Relaxed structures: Fd-3m Ge(110) on Cmce P(010)

2 cells of Ge(110) on 3 of P(010), with [001] along [10-1]; the film is strained by +0.6% and −2.9% in the plane and +1.1% along its normal. The learned potential PET-MAD placed the film on the substrate, for up to three pairs of terminations. DFT then relaxed up to 6 Å on each side of the interface, with the rest of the substrate held and the rest of the film rigid, and the same atoms of each slab alone.

The interface (Ge44H4P60), relaxed in r2SCAN+rVV10:
108
Lattice="3.2871 4.4837 0 -6.5743 4.4837 0 0 0 61.44" pbc="T T F"
P -0.008 0.436 6.904
P -1.651 1.893 6.911
P -3.295 4.92 6.904
P -0.008 4.92 6.904
P -4.939 6.376 6.911
P -1.651 6.376 6.911
P -1.651 2.674 9.001
P 1.636 2.674 9.001
P -3.296 4.137 8.996
P -0.009 4.137 8.996
P -1.651 7.158 9.001
P -3.296 8.621 8.996
P 0 1.855 12.216
P -4.931 4.871 12.216
P -1.644 4.871 12.216
P 1.644 4.871 12.216
P -3.287 6.339 12.216
P 0 6.339 12.216
P -3.287 2.629 14.328
P 0 2.629 14.328
P -4.931 4.097 14.328
P -1.644 4.097 14.328
P 1.644 4.097 14.328
P -3.287 7.112 14.328
P 0 0.387 17.546
P -1.644 1.855 17.546
P -3.287 4.871 17.546
P 0 4.871 17.546
P -4.931 6.339 17.546
P -1.644 6.339 17.546
P -1.644 2.629 19.657
P 1.644 2.629 19.657
P -3.287 4.097 19.657
P 0 4.097 19.657
P -1.644 7.112 19.657
P -3.287 8.58 19.657
P 0 1.855 22.876
P -4.931 4.871 22.876
P -1.644 4.871 22.876
P 1.644 4.871 22.876
P -3.287 6.339 22.876
P 0 6.339 22.876
P -3.287 2.629 24.987
P 0 2.629 24.987
P -4.931 4.097 24.987
P -1.644 4.097 24.987
P 1.644 4.097 24.987
P -3.287 7.112 24.987
P -1.507 6.337 28.107
P 0.036 0.412 28.154
P -1.624 1.855 28.244
P 0.138 4.895 28.183
P -4.86 6.347 28.246
P -3.163 4.883 28.252
P -1.506 7.264 30.146
P -3.232 8.629 30.26
P 1.824 2.512 30.404
P -3.177 4.223 30.43
P -1.615 2.637 30.777
P 0.2 3.97 30.876
Ge -1.711 6.147 32.279
Ge -2.626 2.162 32.959
Ge 1.247 4.237 33.112
Ge -2.959 7.946 33.511
Ge -2.263 3.51 34.998
Ge 0.151 3.222 35.056
Ge -5.591 5.372 35.057
Ge -3.188 5.838 35.053
Ge -3.091 2.251 37.022
Ge -6.396 4.443 37.148
Ge 1.021 4.412 37.057
Ge -2.262 6.671 37.14
Ge -2.258 3.309 39.118
Ge 0.194 3.336 39.118
Ge -5.545 5.551 39.118
Ge -3.094 5.578 39.118
Ge -3.094 2.215 41.14
Ge 1.029 4.43 41.139
Ge -6.381 4.457 41.14
Ge -2.258 6.672 41.139
Ge -2.258 3.309 43.161
Ge 0.194 3.336 43.162
Ge -5.545 5.551 43.161
Ge -3.094 5.578 43.162
Ge -3.094 2.215 45.184
Ge 1.029 4.43 45.183
Ge -6.381 4.457 45.184
Ge -2.258 6.672 45.183
Ge -2.258 3.309 47.205
Ge 0.194 3.336 47.205
Ge -5.545 5.551 47.205
Ge -3.094 5.578 47.205
Ge -3.09 2.216 49.225
Ge 1.031 4.43 49.224
Ge -6.378 4.458 49.225
Ge -2.256 6.671 49.224
Ge -2.256 3.305 51.247
Ge 0.198 3.338 51.245
Ge -5.543 5.547 51.247
Ge -3.09 5.58 51.245
Ge -3.104 2.209 53.248
Ge 1.042 4.438 53.246
Ge -6.391 4.451 53.248
Ge -2.245 6.68 53.246
H -2.59 2.989 54.471
H 0.526 3.657 54.468
H -5.877 5.231 54.471
H -2.761 5.899 54.468

The strained slab of Fd-3m Ge(110) alone (Ge44H4), relaxed in r2SCAN+rVV10:
48
Lattice="3.2871 4.4837 0 -6.5743 4.4837 0 0 0 35.84" pbc="T T F"
Ge -2.707 2.479 7.03
Ge -5.994 4.721 7.03
Ge 1.51 4.836 7.817
Ge -1.777 7.077 7.817
Ge -1.955 3.237 9.345
Ge -5.242 5.479 9.345
Ge 0.505 3.305 9.41
Ge -2.782 5.547 9.411
Ge -2.781 2.192 11.416
Ge -6.068 4.434 11.416
Ge 1.339 4.398 11.456
Ge -1.948 6.64 11.457
Ge -1.957 3.269 13.463
Ge 0.495 3.296 13.464
Ge -5.244 5.511 13.463
Ge -2.792 5.538 13.464
Ge -2.792 2.176 15.486
Ge -6.08 4.418 15.486
Ge 1.33 4.39 15.485
Ge -1.957 6.632 15.485
Ge -1.957 3.269 17.507
Ge 0.495 3.296 17.507
Ge -5.244 5.511 17.507
Ge -2.792 5.538 17.507
Ge -2.792 2.176 19.529
Ge -6.08 4.418 19.529
Ge 1.33 4.39 19.529
Ge -1.957 6.632 19.529
Ge -1.957 3.269 21.551
Ge 0.495 3.296 21.551
Ge -5.244 5.511 21.551
Ge -2.792 5.538 21.551
Ge -2.789 2.176 23.57
Ge -6.076 4.418 23.57
Ge 1.332 4.39 23.57
Ge -1.955 6.632 23.57
Ge -1.955 3.266 25.593
Ge 0.499 3.298 25.591
Ge -5.242 5.508 25.593
Ge -2.788 5.54 25.591
Ge -2.803 2.169 27.594
Ge -6.09 4.411 27.594
Ge 1.343 4.398 27.592
Ge -1.944 6.64 27.592
H -2.288 2.949 28.817
H 0.827 3.618 28.814
H -5.576 5.191 28.817
H -2.46 5.859 28.814
